Relaxed structures from a DFT study of vanadium (V, which isn't a vacancy) on Si's site in Si (Fd-3m)

They can include metastable forms and reference structures, such as a clean host or a free molecule. Learned potentials proposed many of the starting structures, and made any amorphous part.

A periodic cell (Si255V, charge -1, net moment 2 μB), relaxed in HSE06:
256
Lattice="-10.8781 10.8781 10.8781 10.8781 -10.8781 10.8781 10.8781 10.8781 -10.8781" pbc="T T T"
Si 9.519 9.519 -9.519
Si 10.884 8.164 -8.159
Si 8.158 10.878 -8.158
Si 9.527 6.808 -6.799
Si 6.798 9.518 -6.8
Si 5.44 5.438 -5.438
Si 10.879 5.44 -5.439
Si 8.159 8.16 -5.439
Si 4.073 4.097 -4.062
Si 9.518 4.079 -4.079
Si 6.798 6.799 -4.079
Si 12.237 6.798 -4.078
Si 4.078 9.518 -4.08
Si 9.517 9.518 -4.078
Si 6.789 12.238 -4.088
Si 4.08 14.958 -4.078
Si 5.44 2.721 -2.721
Si 10.879 2.72 -2.718
Si 16.317 2.719 -2.72
Si 8.16 5.441 -2.718
Si 13.598 5.425 -2.733
Si 2.72 5.453 -2.706
Si 5.439 8.16 -2.718
Si 10.881 8.162 -2.716
Si 2.719 10.878 -2.719
Si 8.145 10.879 -2.733
Si 5.438 13.598 -2.72
Si 2.718 16.304 -2.706
Si 9.527 1.359 -1.351
Si 14.956 1.361 -1.359
Si 1.359 4.08 -1.36
Si 6.798 4.079 -1.36
Si 12.237 4.08 -1.36
Si 4.078 6.808 -1.351
Si 9.52 6.801 -1.358
Si 14.951 6.782 -1.377
Si 1.359 9.519 -1.359
Si 6.799 9.518 -1.36
Si 4.08 12.237 -1.359
Si 9.5 12.232 -1.377
Si 1.36 14.949 -1.351
Si 5.438 0 -0.002
Si 10.884 0 0.006
Si 16.311 0 0.006
Si 2.719 2.719 -0.002
Si 8.159 2.72 0.001
Si 13.598 2.722 0.001
Si 0 5.438 0
Si 5.439 5.44 0.001
Si 10.881 5.442 0.004
Si 13.609 8.141 -0.017
Si 2.719 8.165 0.006
Si 8.161 8.162 0.004
Si -0.003 10.878 0.001
Si 5.441 10.879 0.001
Si 10.86 10.89 -0.017
Si 2.719 13.592 0.006
Si -0.001 16.316 0.001
Si 4.076 -1.357 1.358
Si 9.519 -1.36 1.361
Si 14.955 -1.361 1.363
Si 1.362 1.357 1.358
Si 6.798 1.359 1.359
Si 12.24 1.362 1.363
Si 17.676 1.361 1.361
Si -1.351 4.07 1.36
Si 4.078 4.079 1.359
Si 9.517 4.08 1.359
Si 14.957 4.083 1.36
Si 1.358 6.8 1.361
Si 6.799 6.798 1.359
Si 12.238 6.806 1.361
Si 4.081 9.521 1.363
Si 9.525 9.519 1.361
Si 1.358 12.236 1.362
Si 6.802 12.238 1.36
Si -1.361 14.958 1.359
Si 4.08 14.957 1.361
Si 1.36 17.678 1.359
Si 5.433 -2.714 2.72
Si 16.316 -2.722 2.72
Si 2.719 0 2.72
Si 8.158 0 2.72
Si 13.597 0 2.72
Si 0.005 2.714 2.72
Si 5.433 2.714 2.719
Si 10.878 2.722 2.721
Si 16.316 2.722 2.719
Si -2.706 5.426 2.718
Si 2.719 5.439 2.72
Si 8.145 5.426 2.721
Si 13.597 5.444 2.72
Si 10.86 8.141 2.732
Si -0.003 8.159 2.719
Si 5.441 8.159 2.72
Si 2.719 10.878 2.72
Si 8.163 10.878 2.72
Si -0.003 13.597 2.72
Si 5.441 13.597 2.719
Si -2.707 16.331 2.721
Si 2.719 16.317 2.72
Si 4.078 -4.079 4.08
Si 9.517 -4.08 4.08
Si 1.362 -1.357 4.081
Si 6.798 -1.359 4.08
Si 12.24 -1.361 4.077
Si -1.36 1.359 4.08
Si 4.076 1.357 4.081
Si 9.518 1.36 4.079
Si 14.954 1.362 4.077
Si -4.079 4.08 4.08
Si 1.36 4.079 4.08
Si 6.789 4.07 4.079
Si 12.238 4.083 4.079
Si -1.361 6.798 4.08
Si 4.08 6.799 4.079
Si 9.501 6.782 4.074
Si 1.358 9.521 4.077
Si 6.802 9.519 4.079
Si 12.186 9.467 4.131
Si -1.363 12.238 4.079
Si 4.081 12.235 4.077
Si -4.063 14.975 4.074
Si 1.359 14.957 4.078
Si 5.439 -5.44 5.438
Si 2.719 -2.719 5.441
Si 8.159 -2.72 5.438
Si 13.597 -2.722 5.439
Si 0 0.001 5.441
Si 5.438 0 5.442
Si 10.883 0 5.434
Si 16.311 0 5.433
Si -2.721 2.72 5.438
Si 2.719 2.719 5.442
Si 8.157 2.719 5.44
Si 13.597 2.722 5.439
Si -0.001 5.44 5.438
Si 5.438 5.438 5.44
Si 10.877 5.441 5.44
Si -2.723 8.162 5.436
Si 2.72 8.164 5.434
Si 8.16 8.158 5.44
Si -0.003 10.879 5.439
Si 5.441 10.878 5.439
Si -2.721 13.599 5.44
Si 2.719 13.592 5.433
Si 13.585 8.142 5.456
Si -5.422 10.89 5.457
Si 10.861 10.866 5.456
Si 6.798 -4.079 6.799
Si 12.237 -4.08 6.8
Si 4.078 -1.359 6.802
Si 9.527 -1.359 6.79
Si 1.36 1.359 6.802
Si 6.799 1.36 6.8
Si 12.238 1.361 6.799
Si -1.36 4.079 6.799
Si 4.08 4.08 6.8
Si 9.518 4.08 6.799
Si -4.081 6.801 6.797
Si 1.36 6.808 6.79
Si 6.799 6.799 6.799
Si 12.243 6.782 6.816
Si -1.361 9.518 6.8
Si 4.08 9.519 6.799
Si 9.501 9.524 6.816
Si -4.062 12.232 6.816
Si 1.359 12.237 6.798
Si 6.799 12.239 6.8
Si 4.079 14.948 6.79
Si 8.172 -0.001 8.145
Si 2.718 5.452 8.145
Si 8.16 -5.441 8.157
Si 5.439 -2.72 8.16
Si 10.878 -2.72 8.158
Si 2.719 0 8.164
Si -0.002 2.721 8.16
Si 5.435 2.716 8.162
Si 10.877 2.719 8.16
Si -2.721 5.441 8.157
Si 8.157 5.438 8.16
Si -5.443 8.162 8.156
Si -0.001 8.16 8.158
Si 5.438 8.158 8.16
Si 10.877 8.158 8.157
Si -2.706 10.879 8.172
Si 2.719 10.878 8.159
Si 8.145 10.877 8.172
Si 9.517 -9.518 9.518
Si 6.798 -6.798 9.519
Si 9.518 -4.079 9.519
Si 1.36 -1.359 9.526
Si 6.815 -1.354 9.501
Si 4.078 1.359 9.526
Si 9.517 1.36 9.518
Si -4.08 4.079 9.519
Si 1.365 4.096 9.501
Si 6.797 4.078 9.52
Si -6.799 6.798 9.518
Si -1.36 6.799 9.519
Si 4.08 6.798 9.518
Si 9.518 6.799 9.518
Si -4.079 9.518 9.518
Si 1.36 9.518 9.519
Si 6.79 9.519 9.527
Si -6.8 12.238 9.515
Si 8.159 -8.16 10.878
Si 5.44 -5.437 10.877
Si 8.157 -2.72 10.877
Si 5.456 -0.012 10.861
Si -2.718 2.721 10.877
Si 2.707 2.737 10.861
Si 8.155 2.716 10.882
Si -5.44 5.44 10.878
Si -0.001 5.438 10.877
Si 5.435 5.436 10.882
Si -8.159 8.159 10.876
Si -2.721 8.16 10.878
Si 2.719 8.156 10.879
Si 8.157 8.158 10.879
Si 6.815 -4.096 12.244
Si 4.131 -1.412 12.186
Si 9.515 -1.359 12.239
Si 1.307 1.411 12.186
Si 6.791 1.359 12.239
Si -1.377 4.096 12.244
Si 4.078 4.072 12.239
Si -4.089 6.808 12.239
Si 1.36 6.795 12.239
Si 6.799 6.798 12.237
Si 5.456 -2.737 13.586
V 2.72 0 13.598
Si 8.153 0 13.598
Si -0.017 2.737 13.586
Si 5.456 2.737 13.61
Si 2.719 5.434 13.598
Si -2.733 5.452 13.597
Si 0 8.156 13.597
Si 4.078 -4.072 14.957
Si 6.791 -1.359 14.957
Si -1.353 1.359 14.957
Si 4.131 1.411 15.01
Si -4.079 4.08 14.958
Si 1.36 4.072 14.957
Si 4.078 6.796 14.958
Si 5.435 -5.436 16.314
Si -2.717 2.716 16.314
Si 2.731 2.737 16.335
Si 0.003 5.436 16.314
Si 4.078 -1.359 17.67
Si 1.36 1.359 17.67
Si -1.358 4.078 17.675
Si 2.719 0 19.032
Si 0.003 2.716 19.034
Si 1.36 -1.359 20.393
Si 0 0 21.754

A periodic cell (Si255V, net moment 1 μB), relaxed in DD-r2SCAN (8.5% exact exchange):
256
Lattice="-10.8755 10.8755 10.8755 10.8755 -10.8755 10.8755 10.8755 10.8755 -10.8755" pbc="T T T"
Si 9.514 9.516 -9.515
Si 10.875 8.156 -8.157
Si 9.515 6.797 -6.798
Si 5.435 5.435 -5.436
Si 8.154 8.155 -5.441
Si 13.593 8.155 -5.44
Si 10.874 10.875 -5.44
Si 4.077 4.093 -4.057
Si 9.514 4.078 -4.079
Si 6.796 6.796 -4.079
Si 12.233 6.794 -4.084
Si 4.077 9.516 -4.078
Si 9.512 9.515 -4.084
Si 6.789 12.236 -4.086
Si 4.078 14.954 -4.076
Si 5.438 2.72 -2.712
Si 10.875 2.718 -2.719
Si 16.312 2.719 -2.719
Si 2.716 5.449 -2.705
Si 8.156 5.438 -2.718
Si 13.592 5.427 -2.733
Si 5.437 8.156 -2.719
Si 10.873 8.154 -2.726
Si 2.718 10.876 -2.719
Si 8.145 10.874 -2.733
Si 5.437 13.594 -2.719
Si 2.72 16.302 -2.705
Si 4.078 1.36 -1.354
Si 9.523 1.36 -1.351
Si 14.953 1.36 -1.359
Si 20.388 1.361 -1.354
Si 1.358 4.081 -1.354
Si 6.798 4.08 -1.356
Si 12.234 4.078 -1.361
Si 4.078 6.804 -1.351
Si 9.517 6.798 -1.36
Si 14.952 6.782 -1.381
Si 1.359 9.517 -1.359
Si 6.797 9.516 -1.361
Si 12.232 9.514 -1.372
Si 4.078 12.234 -1.359
Si 9.501 12.234 -1.381
Si 1.358 14.947 -1.351
Si 4.079 17.67 -1.354
Si -0.002 0 0.003
Si 5.438 0 0.003
Si 10.88 -0.001 0.005
Si 16.308 0.001 0.005
Si 2.718 2.72 0.003
Si 8.158 2.72 0.003
Si 13.594 2.72 -0.001
Si -0.002 5.44 0.003
Si 5.438 5.44 0.003
Si 10.876 5.439 0
Si 13.591 8.137 -0.029
Si 2.718 8.161 0.005
Si 8.157 8.158 0
Si 5.438 10.875 -0.001
Si 10.856 10.872 -0.029
Si 2.719 13.59 0.005
Si -0.001 16.311 0.003
Si 4.078 -1.36 1.361
Si 9.518 -1.36 1.361
Si 14.951 -1.361 1.361
Si 1.358 1.36 1.361
Si 6.798 1.36 1.361
Si 12.237 1.361 1.361
Si 17.67 1.36 1.361
Si -1.36 4.079 1.361
Si 4.078 4.08 1.361
Si 9.517 4.08 1.36
Si 14.953 4.08 1.358
Si 1.358 6.799 1.361
Si 6.798 6.799 1.36
Si 12.239 6.798 1.357
Si 4.079 9.518 1.361
Si 9.516 9.52 1.357
Si 1.358 12.233 1.361
Si 6.798 12.234 1.358
Si -1.361 14.952 1.36
Si 4.078 14.952 1.361
Si 1.359 17.671 1.361
Si 5.437 -2.719 2.719
Si 10.877 -2.72 2.719
Si 16.311 -2.72 2.719
Si 2.718 0 2.719
Si 8.158 0 2.719
Si 13.594 0 2.719
Si 19.03 0 2.719
Si -0.001 2.719 2.72
Si 5.437 2.719 2.719
Si 10.877 2.72 2.719
Si 16.311 2.72 2.719
Si -2.719 5.437 2.72
Si 2.718 5.44 2.719
Si 8.156 5.437 2.718
Si 13.594 5.439 2.719
Si -0.002 8.158 2.719
Si 5.439 8.158 2.719
Si 10.875 8.156 2.712
Si -2.72 10.876 2.719
Si 2.718 10.875 2.719
Si 8.157 10.875 2.719
Si -0.002 13.593 2.719
Si 5.439 13.593 2.719
Si -2.719 16.314 2.718
Si 2.718 16.311 2.719
Si 9.517 -4.08 4.078
Si 14.953 -4.08 4.08
Si 1.358 -1.36 4.077
Si 6.798 -1.36 4.077
Si 12.237 -1.361 4.077
Si 17.67 -1.36 4.077
Si -1.362 1.36 4.077
Si 4.078 1.36 4.077
Si 9.518 1.36 4.077
Si 14.951 1.361 4.077
Si 1.358 4.08 4.077
Si 6.797 4.078 4.077
Si 12.235 4.08 4.08
Si -1.361 6.799 4.078
Si 4.078 6.799 4.077
Si 9.515 6.797 4.077
Si 14.949 6.798 4.081
Si -4.08 9.52 4.081
Si 1.358 9.518 4.077
Si 6.798 9.517 4.08
Si 12.194 9.475 4.15
Si -1.361 12.234 4.08
Si 4.079 12.233 4.077
Si 9.516 12.231 4.081
Si -4.078 14.955 4.077
Si 1.358 14.952 4.077
Si 10.876 -5.439 5.438
Si 8.158 -2.72 5.436
Si 13.594 -2.72 5.439
Si 5.438 0 5.435
Si 10.88 0.001 5.434
Si 16.308 -0.001 5.434
Si -2.721 2.72 5.435
Si 2.719 2.72 5.435
Si 8.158 2.72 5.435
Si 13.594 2.72 5.439
Si -5.439 5.439 5.438
Si -0.001 5.44 5.436
Si 5.439 5.44 5.435
Si 10.877 5.44 5.44
Si -2.721 8.158 5.438
Si 2.719 8.161 5.434
Si 8.159 8.159 5.44
Si -0.002 10.875 5.439
Si 5.438 10.876 5.439
Si -2.722 13.592 5.44
Si 2.718 13.59 5.434
Si -0.002 16.311 5.435
Si 13.597 8.138 5.467
Si -5.419 10.872 5.467
Si 10.856 10.879 5.467
Si 9.517 -6.798 6.798
Si 6.798 -4.08 6.794
Si 12.234 -4.078 6.8
Si 4.078 -1.36 6.792
Si 9.523 -1.36 6.79
Si 1.358 1.36 6.792
Si 6.799 1.361 6.792
Si 12.235 1.36 6.797
Si -1.362 4.08 6.794
Si 4.079 4.081 6.792
Si 9.516 4.08 6.797
Si -4.08 6.798 6.798
Si 1.358 6.804 6.79
Si 6.798 6.798 6.797
Si 12.235 6.783 6.819
Si -6.796 9.514 6.81
Si -1.36 9.516 6.8
Si 4.078 9.517 6.797
Si 9.501 9.517 6.819
Si -4.064 12.234 6.819
Si 1.359 12.234 6.797
Si 6.797 12.235 6.799
Si 4.079 14.947 6.789
Si 2.718 0 8.15
Si 8.167 0.002 8.143
Si 5.439 2.721 8.149
Si 2.72 5.449 8.143
Si 10.873 -8.154 8.164
Si 8.156 -5.438 8.156
Si 5.438 -2.72 8.15
Si 10.875 -2.718 8.157
Si -0.002 2.72 8.15
Si 10.875 2.719 8.157
Si -2.72 5.438 8.156
Si 8.156 5.438 8.157
Si -5.436 8.155 8.164
Si 0 8.156 8.157
Si 5.438 8.157 8.157
Si 10.874 8.156 8.163
Si -8.157 10.876 8.164
Si -2.709 10.874 8.171
Si 2.718 10.875 8.157
Si 8.145 10.877 8.171
Si 6.796 -6.796 9.517
Si 9.514 -4.078 9.517
Si 6.811 -1.359 9.495
Si 4.08 1.361 9.504
Si 9.515 1.36 9.514
Si -4.078 4.078 9.517
Si 1.36 4.093 9.495
Si 6.796 4.077 9.515
Si -1.359 6.796 9.517
Si 4.078 6.797 9.514
Si 9.514 6.796 9.52
Si -9.517 9.516 9.521
Si -4.076 9.515 9.522
Si 1.36 9.516 9.517
Si 6.79 9.515 9.524
Si 5.456 0.003 10.847
Si 2.721 2.738 10.847
Si 8.154 -8.155 10.879
Si 5.435 -5.435 10.874
Si 8.153 -2.716 10.874
Si 10.874 0 10.875
Si -2.717 2.716 10.874
Si 8.155 2.718 10.875
Si -5.437 5.435 10.879
Si 0.002 5.435 10.874
Si 5.436 5.437 10.875
Si -8.157 8.155 10.878
Si -2.717 8.155 10.879
Si 2.719 8.156 10.875
Si 8.154 8.156 10.878
Si 6.797 -4.079 12.236
Si 4.119 -1.401 12.163
Si 9.514 -1.359 12.234
Si 1.318 1.4 12.163
Si 6.796 1.355 12.232
Si -1.361 4.079 12.236
Si 4.073 4.078 12.232
Si -4.079 6.797 12.236
Si 1.359 6.796 12.234
Si 6.795 6.796 12.236
Si 5.438 -2.719 13.601
V 2.719 0 13.594
Si -0.001 2.719 13.601
Si 5.438 2.719 13.588
Si -2.72 5.438 13.595
Si 2.718 5.437 13.595
Si 6.795 -6.796 14.954
Si 4.119 1.401 15.026
Si -4.078 4.077 14.954
Si 1.363 4.078 14.957
Si -6.798 6.796 14.953
Si -2.718 2.718 16.314
Si 2.715 2.738 16.343
Si -5.438 5.436 16.311
Si 1.357 1.362 17.685

A periodic cell (Si255V, charge -1, net moment 2 μB), relaxed in DD-r2SCAN (8.5% exact exchange):
256
Lattice="-10.8755 10.8755 10.8755 10.8755 -10.8755 10.8755 10.8755 10.8755 -10.8755" pbc="T T T"
Si 9.516 9.517 -9.517
Si 10.88 8.162 -8.157
Si 8.156 10.876 -8.156
Si 9.524 6.806 -6.797
Si 6.796 9.515 -6.798
Si 5.438 5.436 -5.436
Si 10.876 5.439 -5.437
Si 8.157 8.158 -5.437
Si 4.072 4.094 -4.062
Si 9.515 4.078 -4.078
Si 6.796 6.797 -4.078
Si 12.234 6.796 -4.077
Si 4.077 9.515 -4.079
Si 9.515 9.516 -4.077
Si 6.788 12.234 -4.086
Si 4.078 14.955 -4.077
Si 5.438 2.72 -2.72
Si 10.876 2.719 -2.717
Si 16.313 2.718 -2.72
Si 8.158 5.439 -2.717
Si 13.595 5.425 -2.731
Si 2.72 5.45 -2.706
Si 5.437 8.158 -2.717
Si 10.878 8.16 -2.715
Si 2.718 10.876 -2.719
Si 8.143 10.877 -2.731
Si 5.436 13.595 -2.72
Si 2.717 16.301 -2.706
Si 9.524 1.359 -1.351
Si 14.952 1.36 -1.358
Si 1.358 4.079 -1.36
Si 6.796 4.078 -1.359
Si 12.234 4.079 -1.36
Si 4.077 6.806 -1.351
Si 9.517 6.799 -1.357
Si 14.947 6.781 -1.375
Si 1.358 9.517 -1.358
Si 6.797 9.516 -1.36
Si 4.079 12.234 -1.359
Si 9.5 12.229 -1.375
Si 1.359 14.945 -1.351
Si 5.437 0 -0.002
Si 10.88 0 0.006
Si 16.307 0 0.006
Si 2.719 2.718 -0.002
Si 8.157 2.719 0.001
Si 13.594 2.721 0.001
Si 0 5.437 0
Si 5.437 5.439 0.001
Si 10.878 5.441 0.004
Si 13.605 8.141 -0.015
Si 2.718 8.162 0.006
Si 8.159 8.16 0.004
Si -0.003 10.875 0.001
Si 5.439 10.876 0.001
Si 10.86 10.887 -0.015
Si 2.719 13.589 0.006
Si -0.001 16.312 0.001
Si 4.075 -1.357 1.358
Si 9.516 -1.36 1.361
Si 14.951 -1.361 1.362
Si 1.361 1.357 1.358
Si 6.796 1.359 1.359
Si 12.237 1.361 1.362
Si 17.671 1.36 1.361
Si -1.352 4.07 1.36
Si 4.077 4.078 1.359
Si 9.515 4.079 1.359
Si 14.953 4.082 1.36
Si 1.358 6.798 1.361
Si 6.797 6.796 1.359
Si 12.235 6.804 1.361
Si 4.079 9.518 1.362
Si 9.523 9.517 1.361
Si 1.357 12.233 1.362
Si 6.8 12.235 1.36
Si -1.361 14.955 1.359
Si 4.079 14.953 1.361
Si 1.36 17.673 1.359
Si 5.432 -2.713 2.72
Si 16.312 -2.721 2.72
Si 2.718 0 2.719
Si 8.156 0 2.719
Si 13.594 0 2.719
Si 0.005 2.713 2.719
Si 5.432 2.713 2.719
Si 10.875 2.721 2.72
Si 16.312 2.721 2.719
Si -2.707 5.425 2.718
Si 2.718 5.438 2.719
Si 8.143 5.425 2.721
Si 13.594 5.443 2.719
Si 10.86 8.141 2.731
Si -0.003 8.157 2.719
Si 5.439 8.157 2.72
Si 2.718 10.875 2.719
Si 8.161 10.875 2.719
Si -0.003 13.594 2.72
Si 5.439 13.594 2.719
Si -2.707 16.326 2.72
Si 2.718 16.313 2.719
Si 4.077 -4.078 4.079
Si 9.515 -4.079 4.079
Si 1.361 -1.357 4.08
Si 6.796 -1.359 4.079
Si 12.237 -1.361 4.076
Si -1.359 1.359 4.079
Si 4.075 1.357 4.08
Si 9.516 1.36 4.078
Si 14.951 1.361 4.076
Si -4.078 4.079 4.079
Si 1.36 4.078 4.079
Si 6.788 4.07 4.078
Si 12.234 4.082 4.078
Si -1.361 6.796 4.079
Si 4.079 6.798 4.078
Si 9.5 6.781 4.073
Si 1.357 9.518 4.076
Si 6.8 9.516 4.078
Si 12.186 9.468 4.127
Si -1.363 12.235 4.078
Si 4.079 12.232 4.076
Si -4.063 14.97 4.073
Si 1.358 14.953 4.078
Si 5.437 -5.439 5.437
Si 2.719 -2.719 5.44
Si 8.157 -2.719 5.437
Si 13.594 -2.721 5.438
Si 0 0 5.44
Si 5.437 -0.001 5.44
Si 10.88 0 5.433
Si 16.307 0 5.433
Si -2.721 2.719 5.437
Si 2.718 2.718 5.44
Si 8.155 2.718 5.438
Si 13.593 2.721 5.438
Si -0.001 5.439 5.437
Si 5.436 5.437 5.438
Si 10.874 5.439 5.439
Si -2.723 8.16 5.435
Si 2.719 8.162 5.433
Si 8.158 8.155 5.439
Si -0.003 10.876 5.438
Si 5.439 10.875 5.438
Si -2.721 13.596 5.439
Si 2.718 13.589 5.433
Si 13.582 8.141 5.453
Si -5.423 10.887 5.453
Si 10.86 10.864 5.453
Si 6.796 -4.078 6.798
Si 12.234 -4.079 6.798
Si 4.077 -1.359 6.801
Si 9.524 -1.359 6.789
Si 1.359 1.359 6.801
Si 6.797 1.36 6.798
Si 12.235 1.36 6.797
Si -1.36 4.078 6.798
Si 4.078 4.079 6.798
Si 9.516 4.078 6.797
Si -4.081 6.799 6.796
Si 1.359 6.806 6.789
Si 6.797 6.797 6.797
Si 12.24 6.781 6.813
Si -1.361 9.516 6.798
Si 4.079 9.517 6.797
Si 9.5 9.522 6.813
Si -4.063 12.229 6.813
Si 1.358 12.234 6.797
Si 6.797 12.235 6.798
Si 4.077 14.945 6.789
Si 8.169 -0.001 8.144
Si 2.717 5.45 8.144
Si 8.158 -5.44 8.155
Si 5.438 -2.72 8.159
Si 10.876 -2.719 8.156
Si 2.718 0 8.162
Si -0.002 2.72 8.159
Si 5.434 2.715 8.16
Si 10.875 2.718 8.158
Si -2.721 5.439 8.155
Si 8.154 5.436 8.159
Si -5.442 8.16 8.154
Si -0.001 8.158 8.156
Si 5.436 8.156 8.158
Si 10.874 8.155 8.155
Si -2.707 10.877 8.17
Si 2.718 10.875 8.157
Si 8.143 10.874 8.17
Si 9.515 -9.516 9.516
Si 6.796 -6.797 9.516
Si 9.515 -4.078 9.517
Si 1.36 -1.359 9.523
Si 6.812 -1.354 9.501
Si 4.077 1.358 9.523
Si 9.515 1.36 9.516
Si -4.079 4.078 9.517
Si 1.365 4.094 9.501
Si 6.795 4.076 9.518
Si -6.797 6.796 9.516
Si -1.36 6.797 9.517
Si 4.078 6.796 9.516
Si 9.516 6.797 9.516
Si -4.078 9.516 9.516
Si 1.36 9.515 9.517
Si 6.788 9.517 9.525
Si -6.798 12.235 9.513
Si 8.157 -8.158 10.876
Si 5.438 -5.436 10.875
Si 8.154 -2.72 10.875
Si 5.452 -0.012 10.861
Si -2.718 2.72 10.875
Si 2.707 2.734 10.86
Si 8.153 2.715 10.879
Si -5.439 5.439 10.876
Si -0.002 5.436 10.875
Si 5.434 5.434 10.879
Si -8.158 8.157 10.874
Si -2.721 8.158 10.876
Si 2.718 8.154 10.876
Si 8.155 8.156 10.877
Si 6.812 -4.094 12.241
Si 4.126 -1.408 12.187
Si 9.512 -1.359 12.236
Si 1.311 1.408 12.187
Si 6.79 1.359 12.236
Si -1.376 4.094 12.241
Si 4.077 4.071 12.236
Si -4.087 6.806 12.236
Si 1.359 6.794 12.235
Si 6.797 6.796 12.235
Si 5.453 -2.734 13.583
V 2.718 0 13.595
Si 8.151 0 13.595
Si -0.016 2.734 13.583
Si 5.453 2.734 13.606
Si 2.718 5.433 13.595
Si -2.732 5.45 13.593
Si 0 8.154 13.594
Si 4.077 -4.071 14.953
Si 6.79 -1.359 14.953
Si -1.353 1.358 14.953
Si 4.126 1.408 15.002
Si -4.078 4.079 14.955
Si 1.36 4.071 14.953
Si 4.078 6.794 14.954
Si 5.434 -5.435 16.31
Si -2.716 2.715 16.31
Si 2.73 2.734 16.329
Si 0.003 5.435 16.31
Si 4.077 -1.359 17.666
Si 1.36 1.358 17.666
Si -1.358 4.076 17.671
Si 2.718 0 19.027
Si 0.003 2.715 19.029
Si 1.359 -1.359 20.388
Si 0 -0.001 21.749
